Relaxed crystal structures

Nb3SiB5 (P-62m), relaxed in r2SCAN:
{"group": "P-62m", "cell": {"a": 5.59, "c": 3.381}, "sites": [["Nb", "3g", 0.6534, 0, 0.5], ["Si", "1a", 0, 0, 0], ["B", "2c", "1/3", "2/3", 0], ["B", "3f", 0.3576, 0, 0]]}

Nb3B5 (P-62m), relaxed in r2SCAN:
{"group": "P-62m", "cell": {"a": 5.402, "c": 3.21}, "sites": [["Nb", "3g", 0.6762, 0, 0.5], ["B", "2c", "1/3", "2/3", 0], ["B", "3f", 0.3455, 0, 0]]}

Nb3AlB5 (P-62m), relaxed in LDA:
{"group": "P-62m", "cell": {"a": 5.614, "c": 3.304}, "sites": [["Nb", "3g", 0.6494, 0, 0.5], ["Al", "1a", 0, 0, 0], ["B", "2c", "1/3", "2/3", 0], ["B", "3f", 0.3639, 0, 0]]}

Nb2AlB3 (P6/mmm), relaxed in LDA:
{"group": "P6/mmm", "cell": {"a": 6.642, "c": 3.32}, "sites": [["Nb", "1b", 0, 0, 0.5], ["Nb", "3g", 0.5, 0, 0.5], ["Al", "2c", "1/3", "2/3", 0], ["B", "6l", 0.1527, 0.3054, 0]]}

Nb3GaB5 (P-62m), relaxed in r2SCAN:
{"group": "P-62m", "cell": {"a": 5.644, "c": 3.387}, "sites": [["Nb", "3g", 0.6458, 0, 0.5], ["Ga", "1a", 0, 0, 0], ["B", "2c", "1/3", "2/3", 0], ["B", "3f", 0.3631, 0, 0]]}

Nb4B7 (P-6m2), relaxed in r2SCAN:
{"group": "P-6m2", "cell": {"a": 6.217, "c": 3.242}, "sites": [["Nb", "1d", "1/3", "2/3", 0.5], ["Nb", "3k", 0.8359, 0.1641, 0.5], ["B", "1e", "2/3", "1/3", 0], ["B", "3j", 0.1667, 0.8333, 0], ["B", "3j", 0.4989, 0.5011, 0]]}
